Relaxed structures from a DFT study of these cases:
- Al on In's site with added H near the interface of amorphous Al2O3 on amorphous In3GaZn2O8
- Al on In's site near the interface of amorphous Al2O3 on amorphous In3GaZn2O8

They can include metastable forms and reference structures, such as a clean host or a free molecule. Learned potentials proposed many of the starting structures, and made any amorphous part.

A periodic cell (Al53Ga10HIn29O158Zn20, charge +3), relaxed in r2SCAN:
271
Lattice="11 0 0 0 11 0 0 0 26.1985" pbc="T T T"
O 0.36 10.102 0.207
In 8.298 3.509 0.298
O 7.528 9.454 0.262
In 2.566 3.757 0.637
O 5.576 7.115 0.646
Zn 6.873 0.197 0.821
Zn 3.566 0.366 0.772
O 9.255 5.149 1.06
Ga 5.74 5.225 1.069
In 3.496 7.449 1.113
In 9.401 9.151 1.085
O 5.963 3.178 1.159
O 1.346 7.758 1.188
In 0.105 6.062 1.409
O 3.862 5.209 1.455
Zn 0.079 2.452 1.581
O 9.204 2.288 1.711
O 3.283 9.693 1.734
O 3.297 2.054 1.937
Zn 1.347 9.728 1.953
O 1.055 3.977 2.298
O 9.41 7.514 2.412
O 5.833 0.116 2.473
O 8.842 10.588 2.547
O 0.873 0.824 2.557
Zn 8.453 5.74 2.72
In 5.322 2.143 2.811
O 6.524 5.601 2.799
O 3.949 7.282 3.188
Zn 4.093 5.19 3.445
Ga 10.334 0.14 3.464
Ga 2.331 1.573 3.487
Zn 8.861 2.768 3.512
O 0.557 6.523 3.615
O 0.212 9.467 3.619
In 4.282 9.498 3.56
O 7.165 2.012 3.943
O 9.422 4.518 4.055
Ga 10.182 7.745 4.1
In 7.263 10.72 4.123
O 3.535 0.401 4.303
O 4.694 3.532 4.264
In 0.635 4.45 4.325
Zn 2.304 7.137 4.275
O 6.125 8.958 4.289
In 6.382 6.902 4.541
O 10.058 1.539 4.589
O 1.771 2.585 4.938
O 2.627 5.297 4.853
O 8.515 7.119 5.009
O 2.874 8.776 5.199
Zn 1.115 9.542 5.371
In 6.324 2.904 5.642
O 8.824 10.181 5.557
O 6.83 5.017 5.797
O 10.825 8.104 5.89
Zn 4.311 0.537 6.05
O 6.342 0.548 5.951
In 8.951 5.025 6.083
O 4.973 6.866 6.126
In 3.149 3.879 6.2
O 0.105 4.859 6.333
In 9.226 1.032 6.432
Zn 1.155 1.638 6.567
O 4.543 2.391 6.683
O 8.125 2.935 6.803
In 8.873 8.402 6.792
O 0.995 10.712 6.871
In 3.812 8.262 7.045
Zn 0.384 6.586 7.075
Zn 5.712 5.553 7.297
O 10.57 2.165 7.506
O 4.362 10.285 7.614
O 9.352 6.439 7.684
O 2.136 2.809 7.8
O 7.104 8.728 7.817
O 1.744 7.798 7.873
In 6.491 10.732 7.874
O 4.145 4.709 8.152
Ga 0.883 9.489 8.229
O 8.445 0.439 8.362
In 4.064 2.548 8.746
O 10.145 9.152 8.836
In 7.98 2.498 8.866
O 6.04 1.642 8.994
O 6.593 5.627 9.012
O 4.337 7.941 9.113
In 0.416 3.111 9.158
Zn 8.625 5.56 9.257
In 6.522 7.737 9.558
O 9.368 3.832 9.714
Zn 2.232 7.574 9.849
O 1.842 9.682 9.81
In 4.007 10.002 9.822
O 3.451 0.993 10.002
O 10.964 1.302 10.229
In 4.628 5.365 10.183
In 9.384 10.997 10.193
O 6.202 9.821 10.27
O 1.897 3.892 10.392
O 8.462 7.157 10.433
Ga 10.101 8.006 10.355
Zn 1.642 0.502 10.61
O 0.499 6.879 10.572
O 4.647 3.327 10.734
O 8.011 1.574 10.908
Zn 5.969 1.747 11
H 6.326 9.606 11.225
O 3.202 6.62 11.252
O 5.784 6.678 11.42
O 9.893 9.477 11.538
Ga 3.009 2.899 11.625
In 1.405 5.436 11.9
O 3.73 9.4 11.949
In 9.173 2.942 11.958
Zn 7.718 6.428 12.158
O 2.122 1.415 12.262
Al 4.49 7.656 12.322
O 10.86 3.976 12.383
O 7.901 4.555 12.547
O 5.269 1.268 12.718
O 2.932 4.25 12.84
O 5.972 8.682 12.815
Zn 5.25 10.421 13.094
O 10.036 1.37 13.269
Ga 9.883 8.968 13.319
O 8.581 7.641 13.452
Ga 0.86 1.428 13.578
In 2.406 9.311 13.584
O 0.578 8.305 13.707
O 3.64 7.474 13.88
O 0.86 5.661 14.013
Al 10.95 4.193 14.125
Ga 5.891 2.103 14.234
O 5.7 3.937 14.223
Al 7.535 4.253 14.257
Zn 3.963 4.75 14.263
O 7.724 2.429 14.373
O 1.368 10.905 14.47
In 7.082 8.536 14.617
O 0.929 2.864 14.722
O 6.335 10.516 14.719
O 9.409 9.941 14.824
O 9.412 4.511 14.945
Al 0.681 7.062 14.974
In 9.143 1.095 15.208
O 7.272 5.726 15.349
O 3.074 9.346 15.613
Al 3.685 7.627 15.795
O 5.25 1.618 15.934
O 4.073 5.777 15.914
Al 8.958 5.94 15.946
O 10.153 7.259 15.86
O 5.625 7.699 15.965
O 1.947 6.887 16.139
Al 1.843 10.505 16.2
O 2.974 3.535 16.312
Al 9.743 8.982 16.323
Al 6.133 0.115 16.351
Al 5.788 5.871 16.424
Al 1.237 2.651 16.5
O 8.055 8.534 16.633
O 10.379 2.071 16.68
Al 2.372 5.197 16.672
O 7.828 0.431 16.792
O 2.049 1.121 16.821
O 0.302 9.71 16.888
Al 4.516 2.911 16.953
O 0.609 4.333 17.029
O 5.74 4.199 17.236
Al 9.783 3.573 17.432
O 5.484 9.868 17.409
O 8.888 5.149 17.517
Al 6.534 8.304 17.513
O 3.852 7.764 17.842
O 8.044 2.887 17.86
O 6.639 6.431 17.979
Al 7.27 4.457 18.132
O 2.594 10.248 18.162
Al 7.921 1.232 18.365
O 4.196 2.029 18.426
O 2.522 5.326 18.425
Al 4.085 9.406 18.363
Al 0.834 9.628 18.631
Al 2.536 1.121 18.668
O 1.416 2.568 18.75
Al 2.71 6.979 18.926
Al 1.107 4.369 19.069
O 1.313 8.004 19.134
O 6.466 0.617 19.177
O 10.201 3.503 19.221
O 10.139 9.105 19.238
O 6.824 8.574 19.265
O 9.333 0.883 19.375
O 0.804 0.206 19.536
Al 10.892 1.846 19.531
O 0.038 5.75 19.51
Al 7.211 6.841 19.703
Al 5.053 1.568 19.937
O 7.505 4.764 19.886
Al 10.659 7.461 19.886
Al 9.42 5.041 20.02
O 8.929 6.829 20.055
O 4.521 9.385 20.152
Al 6.372 10.02 20.311
Al 9.464 10.347 20.264
O 3.344 0.892 20.372
O 3.434 6.8 20.519
O 5.883 2.875 20.933
O 1.851 4.29 20.858
O 5.928 6.423 20.88
O 7.965 10.223 21.099
O 0.443 1.9 21.265
Al 6.109 4.674 21.313
Al 4.808 7.79 21.296
Al 0.953 0.186 21.441
O 5.55 0.4 21.403
Al 3.79 10.523 21.481
Al 2.943 5.494 21.582
O 0.159 7.443 21.612
O 2.09 9.834 21.555
O 9.776 4.65 21.715
O 10.426 10.374 21.721
O 6.142 8.806 21.979
Al 1.391 3.087 22.073
O 4.346 4.591 22.199
Al 6.424 1.742 22.261
Al 1.718 8.183 22.405
Al 0.11 5.743 22.559
O 3.615 8.236 22.605
O 8.117 2.171 22.71
O 1.878 6.315 22.729
Al 7.556 9.521 22.666
O 7.159 4.8 22.824
Al 8.724 3.905 22.933
O 2.776 2.394 22.98
O 0.695 4.062 23.313
O 3.957 10.893 23.311
O 0.987 0.412 23.441
Al 10.465 9.992 23.428
Al 4.119 3.418 23.52
O 8.993 8.877 23.47
O 5.565 2.391 23.687
O 7.02 10.982 23.651
Al 2.628 0.86 23.881
O 10.045 5.982 23.918
O 0.748 8.796 23.871
O 5.001 6.38 24.113
Al 8.341 1.211 24.237
Al 6.561 5.721 24.243
Al 4.122 7.842 24.23
Al 5.365 10.732 24.379
Al 9.271 7.396 24.468
O 9.792 0.274 24.57
O 9.31 3.498 24.576
O 7.562 7.082 24.846
O 5.345 9.036 24.849
Al 0.026 3.971 24.924
Al 0.485 0.655 25.35
O 3.992 3.393 25.302
O 2.792 7.997 25.359
O 2.311 0.701 25.566
Al 5.66 2.573 25.602
O 6.587 4.569 25.587
Al 1.01 8.421 25.644
O 7.434 1.749 25.666
O 5.157 0.738 25.838
O 0.374 2.39 25.825
Al 6.536 8.163 25.839
O 10.246 7.811 25.873
O 1.029 4.984 25.989

A periodic cell (Al53Ga10HIn29O158Zn20, charge +1), relaxed in r2SCAN:
271
Lattice="11 0 0 0 11 0 0 0 26.1985" pbc="T T T"
O 7.538 9.47 0.249
O 0.342 10.073 0.21
In 8.27 3.512 0.368
In 2.562 3.748 0.643
O 5.562 7.148 0.646
Zn 6.929 0.232 0.811
Zn 3.594 0.349 0.776
O 9.236 5.17 1.032
Ga 5.737 5.253 1.062
In 3.483 7.45 1.113
In 9.402 9.12 1.067
O 5.972 3.191 1.156
O 1.33 7.737 1.171
O 3.858 5.212 1.443
In 0.093 6.039 1.405
Zn 0.061 2.44 1.609
O 9.195 2.24 1.707
O 3.278 9.681 1.741
O 3.292 2.043 1.929
Zn 1.343 9.716 1.956
O 1.052 3.977 2.289
O 5.844 0.121 2.437
O 9.434 7.5 2.399
O 0.874 0.806 2.559
O 8.841 10.539 2.551
Zn 8.457 5.733 2.717
In 5.328 2.134 2.799
O 6.527 5.613 2.78
O 3.936 7.267 3.183
Zn 4.091 5.177 3.446
Ga 10.323 0.125 3.46
Ga 2.332 1.564 3.489
Zn 8.861 2.754 3.51
O 0.564 6.512 3.616
O 0.216 9.455 3.617
In 4.275 9.475 3.57
O 7.163 1.996 3.944
O 9.43 4.512 4.041
Ga 10.19 7.737 4.096
In 7.259 10.715 4.114
O 4.69 3.515 4.236
O 6.137 8.946 4.24
O 3.537 0.387 4.293
In 0.637 4.44 4.327
Zn 2.307 7.119 4.291
In 6.385 6.894 4.545
O 10.059 1.526 4.584
O 1.76 2.578 4.931
O 2.632 5.281 4.864
O 8.523 7.123 4.993
O 2.878 8.762 5.197
Zn 1.12 9.534 5.366
In 6.302 2.903 5.63
O 8.823 10.184 5.553
O 6.833 5.013 5.75
O 6.322 0.523 5.943
O 10.827 8.099 5.889
Zn 4.294 0.532 6.052
In 8.945 5.009 6.074
O 4.992 6.89 6.129
In 3.115 3.879 6.246
O 0.101 4.845 6.332
In 9.208 1.043 6.429
Zn 1.128 1.619 6.566
O 4.528 2.385 6.673
O 8.089 2.93 6.797
In 8.872 8.402 6.783
O 1.057 10.684 6.872
Zn 0.374 6.574 7.074
In 3.813 8.254 7.051
Zn 5.72 5.536 7.278
O 10.545 2.087 7.556
O 4.352 10.279 7.619
O 9.343 6.436 7.673
O 2.134 2.772 7.808
O 7.109 8.732 7.816
O 1.743 7.778 7.878
In 6.475 10.731 7.875
O 4.143 4.689 8.143
Ga 0.891 9.476 8.225
O 8.425 0.418 8.365
In 4.056 2.536 8.751
O 10.15 9.151 8.838
In 7.991 2.488 8.856
O 6.039 1.642 8.991
O 6.6 5.638 9.003
In 0.418 3.069 9.146
O 4.342 7.936 9.115
Zn 8.616 5.558 9.251
In 6.522 7.732 9.551
O 9.365 3.832 9.717
O 1.829 9.678 9.815
In 3.997 9.988 9.833
Zn 2.224 7.57 9.86
O 3.457 0.976 10.015
In 4.631 5.364 10.156
In 9.39 10.994 10.182
O 10.942 1.321 10.324
O 6.185 9.806 10.286
O 1.889 3.865 10.396
O 8.464 7.162 10.431
Ga 10.101 8.005 10.358
Zn 1.639 0.508 10.623
O 0.488 6.871 10.582
O 4.645 3.33 10.735
O 8.009 1.572 10.908
Zn 5.97 1.758 11
O 3.203 6.6 11.236
H 6.29 9.562 11.244
O 5.787 6.652 11.421
O 9.896 9.475 11.543
Ga 3.019 2.907 11.65
In 9.203 2.938 11.925
In 1.408 5.416 11.888
O 3.679 9.338 11.942
Zn 7.714 6.43 12.148
O 2.134 1.417 12.285
Al 4.519 7.662 12.304
O 10.876 3.962 12.398
O 7.94 4.559 12.547
O 5.257 1.313 12.729
O 5.976 8.719 12.788
O 2.934 4.26 12.861
Zn 5.296 10.469 13.105
O 10.028 1.388 13.298
Ga 9.881 8.964 13.322
O 8.583 7.635 13.459
Ga 0.861 1.431 13.59
In 2.401 9.308 13.561
O 0.583 8.301 13.716
O 3.723 7.331 13.877
O 0.849 5.666 14.005
Al 10.96 4.188 14.138
Zn 4.05 5.079 14.086
Ga 5.84 2.193 14.234
O 5.696 4.031 14.191
Al 7.55 4.273 14.251
O 7.684 2.456 14.411
O 1.374 10.897 14.47
In 7.063 8.538 14.596
O 0.936 2.86 14.739
O 6.356 10.509 14.747
O 9.423 9.946 14.826
O 9.423 4.512 14.964
Al 0.682 7.055 14.98
In 9.12 1.108 15.213
O 7.286 5.732 15.361
O 3.069 9.304 15.572
Al 3.697 7.599 15.817
O 5.245 1.636 15.93
O 10.161 7.258 15.869
O 4.081 5.757 15.954
Al 8.966 5.943 15.963
O 5.628 7.69 15.969
O 1.958 6.869 16.13
Al 1.85 10.486 16.194
Al 9.744 8.982 16.32
Al 6.14 0.13 16.354
O 2.955 3.508 16.38
Al 5.797 5.856 16.433
Al 1.248 2.646 16.518
O 8.059 8.528 16.628
O 10.378 2.062 16.687
Al 2.391 5.177 16.674
O 7.835 0.433 16.807
O 2.041 1.101 16.827
O 0.312 9.694 16.887
Al 4.508 2.911 16.969
O 0.601 4.332 17.024
O 5.749 4.186 17.247
Al 9.796 3.576 17.423
O 5.481 9.871 17.405
O 8.886 5.148 17.531
Al 6.54 8.304 17.506
O 8.053 2.886 17.865
O 3.85 7.76 17.851
O 6.636 6.431 17.982
Al 7.273 4.447 18.143
O 2.604 10.234 18.149
Al 7.93 1.235 18.375
O 4.206 2.011 18.438
O 2.522 5.328 18.431
Al 4.095 9.4 18.371
Al 0.84 9.623 18.632
Al 2.537 1.115 18.672
O 1.426 2.574 18.75
Al 2.709 6.974 18.945
Al 1.097 4.384 19.07
O 1.325 8.012 19.148
O 6.473 0.618 19.177
O 10.212 3.501 19.21
O 10.147 9.108 19.24
O 6.818 8.576 19.26
O 9.345 0.883 19.377
O 0.819 0.209 19.526
Al 10.901 1.851 19.526
O 0.029 5.768 19.454
Al 7.21 6.842 19.705
O 7.5 4.765 19.89
Al 10.663 7.458 19.907
Al 5.06 1.565 19.959
Al 9.43 5.059 19.979
O 8.919 6.837 20.048
O 4.522 9.38 20.154
Al 6.373 10.022 20.31
Al 9.47 10.347 20.263
O 3.34 0.885 20.383
O 3.424 6.801 20.545
O 1.838 4.313 20.88
O 5.925 6.425 20.881
O 5.89 2.868 20.954
O 7.968 10.233 21.088
O 0.454 1.902 21.258
Al 6.118 4.67 21.323
Al 4.812 7.79 21.309
Al 0.961 0.19 21.441
O 5.555 0.398 21.396
Al 3.786 10.509 21.488
Al 2.928 5.509 21.63
O 0.146 7.449 21.622
O 2.081 9.829 21.551
O 9.818 4.65 21.656
O 10.422 10.398 21.723
O 6.151 8.819 21.983
Al 1.372 3.102 22.078
O 4.349 4.598 22.209
Al 6.471 1.722 22.288
Al 1.693 8.159 22.395
Al 0.1 5.77 22.537
O 3.611 8.265 22.599
O 8.143 2.271 22.685
Al 7.55 9.578 22.672
O 7.168 4.85 22.833
O 1.877 6.306 22.8
O 2.76 2.412 22.997
Al 8.786 4.047 22.964
O 0.643 4.049 23.326
O 3.968 10.915 23.303
O 0.998 0.418 23.435
Al 10.453 10.003 23.426
Al 4.122 3.419 23.517
O 8.975 8.902 23.478
O 7.027 0.079 23.601
O 5.569 2.404 23.689
O 9.853 5.906 23.81
Al 2.633 0.863 23.882
O 0.736 8.805 23.869
O 4.985 6.419 24.114
Al 8.467 1.423 24.247
Al 6.538 5.751 24.245
Al 4.116 7.885 24.226
Al 9.235 7.385 24.433
Al 5.391 10.784 24.363
O 9.81 0.31 24.567
O 9.319 3.369 24.592
O 5.353 9.082 24.833
Al 0.046 3.868 24.95
O 7.536 7.109 24.851
O 3.988 3.394 25.302
Al 0.507 0.616 25.359
O 2.792 8.029 25.363
O 2.329 0.632 25.561
Al 5.665 2.586 25.596
O 6.58 4.593 25.585
Al 1.002 8.408 25.631
O 7.436 1.776 25.662
O 5.165 0.76 25.835
O 10.246 7.77 25.822
Al 6.521 8.195 25.837
O 0.434 2.343 25.852
O 1.003 4.955 25.974

A periodic cell (Al53Ga10HIn29O158Zn20, charge +1), relaxed in r2SCAN:
271
Lattice="11 0 0 0 11 0 0 0 26.1985" pbc="T T T"
O 7.536 9.474 0.243
O 0.337 10.069 0.21
In 8.253 3.517 0.388
O 5.551 7.149 0.64
In 2.551 3.747 0.65
Zn 6.955 0.237 0.845
Zn 3.597 0.352 0.788
O 9.223 5.179 1.028
Ga 5.723 5.254 1.065
In 3.474 7.456 1.117
In 9.396 9.122 1.069
O 5.963 3.189 1.169
O 1.323 7.735 1.171
O 3.845 5.216 1.44
In 0.083 6.04 1.41
Zn 0.043 2.437 1.628
O 9.175 2.249 1.728
O 3.262 9.686 1.748
O 3.275 2.048 1.935
Zn 1.328 9.722 1.962
O 1.032 3.984 2.289
O 5.835 0.134 2.443
O 9.417 7.505 2.393
O 8.812 10.554 2.538
O 0.853 0.804 2.575
Zn 8.441 5.744 2.718
In 5.307 2.139 2.818
O 6.511 5.619 2.779
O 3.92 7.272 3.186
Zn 4.071 5.19 3.442
Ga 10.287 0.121 3.473
Ga 2.315 1.562 3.496
Zn 8.832 2.752 3.535
O 0.541 6.521 3.616
O 0.189 9.455 3.607
In 4.246 9.479 3.585
O 7.132 1.992 3.98
O 9.407 4.517 4.038
Ga 10.165 7.745 4.094
In 7.225 10.722 4.144
O 4.676 3.538 4.243
O 6.114 8.952 4.234
O 3.554 0.412 4.29
In 0.612 4.45 4.326
Zn 2.285 7.133 4.298
In 6.351 6.902 4.542
O 10.04 1.529 4.596
O 2.604 5.292 4.847
O 1.739 2.586 4.928
O 8.495 7.123 4.979
O 2.845 8.779 5.197
Zn 1.084 9.54 5.363
O 8.831 10.175 5.511
In 6.279 2.92 5.66
O 6.804 5.037 5.763
O 10.794 8.106 5.888
O 6.331 0.507 6.025
Zn 4.301 0.519 6.063
In 8.925 5.025 6.068
O 4.936 6.923 6.114
In 3.106 3.891 6.215
O 0.082 4.853 6.332
In 9.165 1.024 6.428
Zn 1.09 1.642 6.561
O 4.492 2.386 6.656
O 8.096 2.958 6.768
In 8.823 8.403 6.771
O 0.992 10.705 6.855
Zn 0.352 6.587 7.076
In 3.775 8.279 7.08
Zn 5.723 5.632 7.286
O 10.506 2.072 7.577
O 4.239 10.311 7.634
O 9.334 6.451 7.665
O 2.104 2.819 7.8
O 7.076 8.71 7.81
O 1.709 7.797 7.886
In 6.407 10.721 8.007
O 4.148 4.714 8.118
Ga 0.872 9.489 8.206
O 8.393 0.436 8.362
In 4.052 2.607 8.728
In 8.02 2.519 8.823
O 10.14 9.186 8.858
O 6.033 1.79 8.965
O 6.573 5.782 9.009
In 0.396 3.092 9.124
Zn 8.555 5.633 9.242
O 4.244 7.92 9.168
O 9.356 3.898 9.7
In 6.482 7.925 9.671
O 1.816 9.753 9.784
Zn 2.294 7.589 9.902
In 3.961 10.078 9.872
O 3.356 1.141 10.097
In 4.687 5.403 10.112
O 6.053 10.023 10.096
In 9.344 10.992 10.17
O 10.848 1.393 10.368
O 8.468 7.224 10.449
Ga 10.122 8.032 10.365
O 1.877 3.795 10.451
Zn 1.501 0.489 10.625
O 0.531 6.913 10.582
O 4.647 3.392 10.774
O 8.004 1.595 10.891
Zn 5.996 1.795 10.953
O 3.198 6.429 11.297
O 5.788 6.691 11.428
Ga 3.043 2.685 11.518
O 9.94 9.51 11.558
In 1.388 5.378 11.833
In 9.215 2.957 11.867
O 3.565 9.176 11.877
Zn 7.715 6.444 12.137
O 2.073 1.293 12.322
Al 4.493 7.625 12.335
O 10.871 3.981 12.392
O 7.95 4.568 12.53
O 5.281 1.29 12.679
O 5.871 8.652 12.933
Zn 5.612 10.468 12.902
O 2.947 3.929 13.033
O 9.984 1.438 13.328
Ga 9.906 8.949 13.324
O 8.589 7.642 13.451
In 2.399 9.412 13.525
Ga 0.793 1.377 13.613
H 2.387 3.518 13.735
O 0.624 8.287 13.687
O 3.754 7.152 13.895
Zn 4.137 5.181 14.033
O 0.936 5.619 13.976
O 5.684 4.035 14.129
Al 10.948 4.19 14.13
Ga 5.823 2.19 14.197
Al 7.545 4.275 14.229
O 7.654 2.472 14.433
O 1.324 10.881 14.525
In 7.074 8.516 14.62
O 1.033 2.887 14.67
O 6.529 10.561 14.692
O 9.471 9.931 14.834
O 9.43 4.525 14.94
Al 0.732 7.032 14.939
In 9.055 1.074 15.209
O 7.286 5.717 15.357
O 3.069 9.264 15.522
O 10.198 7.231 15.824
Al 3.707 7.562 15.822
O 5.238 1.611 15.893
O 4.098 5.726 16.008
Al 8.972 5.943 15.953
O 5.638 7.67 15.987
O 1.972 6.84 16.127
Al 1.866 10.449 16.223
Al 6.167 0.116 16.304
Al 9.782 8.948 16.309
O 2.97 3.483 16.369
Al 1.264 2.632 16.499
Al 5.81 5.836 16.455
O 10.396 2.078 16.6
O 8.097 8.477 16.631
Al 2.415 5.157 16.686
O 7.841 0.409 16.834
O 2.044 1.084 16.824
O 0.333 9.655 16.909
Al 4.526 2.885 16.959
O 0.621 4.314 17
O 5.78 4.148 17.239
Al 9.818 3.559 17.41
O 5.5 9.863 17.366
O 8.901 5.127 17.512
Al 6.564 8.289 17.506
O 8.083 2.861 17.868
O 3.853 7.755 17.851
O 6.652 6.409 17.99
Al 7.298 4.419 18.142
O 2.622 10.215 18.128
Al 7.935 1.217 18.395
O 4.223 1.989 18.431
O 2.53 5.312 18.442
Al 4.123 9.393 18.363
Al 2.548 1.103 18.672
Al 0.851 9.605 18.651
O 1.439 2.562 18.75
Al 2.723 6.962 18.951
Al 1.108 4.369 19.084
O 6.48 0.6 19.192
O 10.231 3.486 19.199
O 1.338 7.996 19.165
O 6.825 8.565 19.257
O 10.161 9.095 19.259
O 9.364 0.868 19.378
O 0.035 5.754 19.45
O 0.842 0.199 19.527
Al 10.918 1.838 19.536
Al 7.218 6.826 19.708
O 7.517 4.743 19.889
Al 10.671 7.442 19.915
Al 5.068 1.55 19.966
Al 9.44 5.043 19.981
O 8.928 6.821 20.048
O 4.532 9.37 20.149
Al 6.378 10.008 20.32
Al 9.477 10.334 20.274
O 3.35 0.871 20.379
O 3.437 6.785 20.55
O 1.839 4.303 20.891
O 5.934 6.408 20.88
O 5.897 2.851 20.961
O 7.973 10.226 21.095
O 0.464 1.893 21.263
Al 6.124 4.652 21.33
Al 4.821 7.774 21.314
O 5.556 0.384 21.404
Al 0.97 0.182 21.455
Al 3.794 10.496 21.493
Al 2.934 5.499 21.639
O 0.148 7.434 21.63
O 2.087 9.819 21.552
O 9.83 4.635 21.655
O 10.43 10.393 21.73
O 6.16 8.806 21.977
Al 1.372 3.095 22.092
O 4.354 4.584 22.212
Al 6.478 1.704 22.306
Al 1.695 8.153 22.401
Al 0.103 5.76 22.545
O 3.617 8.261 22.597
O 8.147 2.275 22.693
Al 7.548 9.578 22.682
O 7.17 4.849 22.838
O 1.882 6.298 22.807
O 2.761 2.407 23.004
Al 8.793 4.06 22.975
O 0.639 4.04 23.339
O 3.97 10.909 23.31
O 1.005 0.413 23.438
Al 10.45 10.001 23.435
Al 4.125 3.412 23.526
O 8.973 8.899 23.484
O 7.02 0.081 23.599
O 5.57 2.397 23.698
O 9.831 5.892 23.8
Al 2.638 0.858 23.892
O 0.735 8.801 23.87
O 4.982 6.416 24.101
Al 6.533 5.748 24.25
Al 4.116 7.883 24.228
Al 8.488 1.454 24.263
Al 9.228 7.377 24.435
Al 5.393 10.785 24.375
O 9.815 0.315 24.569
O 9.318 3.358 24.603
O 5.355 9.078 24.829
O 7.53 7.106 24.855
Al 0.044 3.856 24.965
O 3.983 3.389 25.31
Al 0.51 0.612 25.369
O 2.79 8.029 25.362
O 2.328 0.629 25.57
Al 5.66 2.578 25.609
O 6.569 4.592 25.591
Al 0.998 8.405 25.634
O 7.437 1.776 25.673
O 5.163 0.759 25.845
O 10.243 7.765 25.819
Al 6.519 8.197 25.842
O 0.429 2.336 25.87
O 0.995 4.954 25.976
